Relaxed structures: CsNaZnS2

In CsNaZnS2, every Cs atom was replaced by Li, K or Rb. Each began in the structure of CsNaZnS2, and the atoms and the lattice relaxed within its symmetry.

CsNaZnS2 (C2/c), relaxed in r2SCAN (our DFT code):
{"group": "C2/c", "cell": {"a": 7.696, "b": 12.286, "c": 6.38, "beta": 119.22}, "sites": [["Cs", "4e", 0, 0.1206, 0.75], ["Na", "4e", 0, 0.2426, 0.25], ["S", "8f", 0.1775, 0.3939, 0.6044], ["Zn", "4e", 0, 0.4966, 0.75]]}

CsNaZnS2 (C2/c), relaxed in optPBE-vdW (VASP):
{"group": "C2/c", "cell": {"a": 7.865, "b": 12.239, "c": 6.524, "beta": 120.5}, "sites": [["Cs", "4e", 0, 0.1227, 0.75], ["Na", "4e", 0, 0.2421, 0.25], ["S", "8f", 0.178, 0.3925, 0.6094], ["Zn", "4e", 0, 0.4962, 0.75]]}

CsNaZnS2 (C2/c), relaxed in BLYP+D3(BJ) (SIESTA):
{"group": "C2/c", "cell": {"a": 7.81, "b": 11.851, "c": 6.469, "beta": 121.14}, "sites": [["Cs", "4e", 0, 0.1268, 0.75], ["Na", "4e", 0, 0.2418, 0.25], ["S", "8f", 0.181, 0.3916, 0.6149], ["Zn", "4e", 0, 0.4972, 0.75]]}

LiNaZnS2 (C2/c), unstable to distortion according to a learned potential, relaxed in r2SCAN (our DFT code):
{"group": "C2/c", "cell": {"a": 8.2, "b": 12.534, "c": 5.757, "beta": 132.57}, "sites": [["Li", "4e", 0, 0.0193, 0.75], ["Na", "4e", 0, 0.2469, 0.25], ["S", "8f", 0.2341, 0.4018, 0.7115], ["Zn", "4e", 0, 0.4888, 0.75]]}

LiNaZnS2 (C2/c), unstable to distortion according to a learned potential, relaxed in PBEsol (our DFT code):
{"group": "C2/c", "cell": {"a": 8.138, "b": 12.558, "c": 5.715, "beta": 132.44}, "sites": [["Li", "4e", 0, 0.019, 0.75], ["Na", "4e", 0, 0.2476, 0.25], ["S", "8f", 0.2346, 0.4023, 0.7113], ["Zn", "4e", 0, 0.4892, 0.75]]}

LiNaZnS2 (C2/c), unstable to distortion according to a learned potential, relaxed in optPBE-vdW (VASP):
{"group": "C2/c", "cell": {"a": 8.309, "b": 12.573, "c": 5.813, "beta": 132.96}, "sites": [["Li", "4e", 0, 0.0189, 0.75], ["Na", "4e", 0, 0.2479, 0.25], ["S", "8f", 0.2377, 0.4006, 0.7162], ["Zn", "4e", 0, 0.4867, 0.75]]}

LiNaZnS2 (C2/c), unstable to distortion according to a learned potential, relaxed in HSE06 (our DFT code):
{"group": "C2/c", "cell": {"a": 8.24, "b": 12.57, "c": 5.793, "beta": 132.78}, "sites": [["Li", "4e", 0, 0.0184, 0.75], ["Na", "4e", 0, 0.2473, 0.25], ["S", "8f", 0.2354, 0.4025, 0.7115], ["Zn", "4e", 0, 0.4879, 0.75]]}

KNaZnS2 (C2/c), relaxed in PBEsol (our DFT code):
{"group": "C2/c", "cell": {"a": 8.304, "b": 11.3, "c": 6.414, "beta": 126.43}, "sites": [["K", "4e", 0, 0.1151, 0.75], ["Na", "4e", 0, 0.2368, 0.25], ["S", "8f", 0.1895, 0.3949, 0.6455], ["Zn", "4e", 0, 0.4941, 0.75]]}

KNaZnS2 (C2/c), relaxed in optPBE-vdW (VASP):
{"group": "C2/c", "cell": {"a": 8.52, "b": 11.18, "c": 6.569, "beta": 126.84}, "sites": [["K", "4e", 0, 0.1236, 0.75], ["Na", "4e", 0, 0.2336, 0.25], ["S", "8f", 0.1892, 0.3916, 0.6484], ["Zn", "4e", 0, 0.4931, 0.75]]}

KNaZnS2 (C2/c), relaxed in HSE06 (our DFT code):
{"group": "C2/c", "cell": {"a": 8.369, "b": 11.44, "c": 6.456, "beta": 126.25}, "sites": [["K", "4e", 0, 0.1148, 0.75], ["Na", "4e", 0, 0.2366, 0.25], ["S", "8f", 0.1887, 0.3939, 0.6437], ["Zn", "4e", 0, 0.4937, 0.75]]}

RbNaZnS2 (C2/c), relaxed in optPBE-vdW (VASP):
{"group": "C2/c", "cell": {"a": 8.262, "b": 11.622, "c": 6.566, "beta": 124.34}, "sites": [["Na", "4e", 0, 0.2381, 0.25], ["Rb", "4e", 0, 0.1234, 0.75], ["S", "8f", 0.1838, 0.392, 0.6319], ["Zn", "4e", 0, 0.4948, 0.75]]}

RbNaZnS2 (C2/c), relaxed in BLYP+D3(BJ) (SIESTA):
{"group": "C2/c", "cell": {"a": 8.232, "b": 11.141, "c": 6.509, "beta": 124.85}, "sites": [["Na", "4e", 0, 0.2362, 0.25], ["Rb", "4e", 0, 0.1283, 0.75], ["S", "8f", 0.1867, 0.3907, 0.6377], ["Zn", "4e", 0, 0.496, 0.75]]}

RbNaZnS2 (C2/c), held on the lattice of CsNaZnS2, relaxed in r2SCAN (our DFT code):
{"group": "C2/c", "cell": {"a": 7.695, "b": 12.287, "c": 6.379, "beta": 119.21}, "sites": [["Na", "4e", 0, 0.2446, 0.25], ["Rb", "4e", 0, 0.1106, 0.75], ["S", "8f", 0.1825, 0.3953, 0.6095], ["Zn", "4e", 0, 0.4962, 0.75]]}

RbNaZnS2 (C2/c), held on the lattice of CsNaZnS2, relaxed in PBEsol (our DFT code):
{"group": "C2/c", "cell": {"a": 7.695, "b": 12.159, "c": 6.352, "beta": 119.98}, "sites": [["Na", "4e", 0, 0.245, 0.25], ["Rb", "4e", 0, 0.1088, 0.75], ["S", "8f", 0.1842, 0.3962, 0.6135], ["Zn", "4e", 0, 0.4963, 0.75]]}

RbNaZnS2 (C2/c), held on the lattice of CsNaZnS2, relaxed in optPBE-vdW (VASP):
{"group": "C2/c", "cell": {"a": 7.866, "b": 12.236, "c": 6.524, "beta": 120.5}, "sites": [["Na", "4e", 0, 0.2443, 0.25], ["Rb", "4e", 0, 0.1143, 0.75], ["S", "8f", 0.1833, 0.3938, 0.6156], ["Zn", "4e", 0, 0.4954, 0.75]]}

RbNaZnS2 (C2/c), held on the lattice of CsNaZnS2, relaxed in HSE06 (our DFT code):
{"group": "C2/c", "cell": {"a": 7.856, "b": 12.216, "c": 6.447, "beta": 120.28}, "sites": [["Na", "4e", 0, 0.2437, 0.25], ["Rb", "4e", 0, 0.1102, 0.75], ["S", "8f", 0.1824, 0.3954, 0.6129], ["Zn", "4e", 0, 0.4952, 0.75]]}
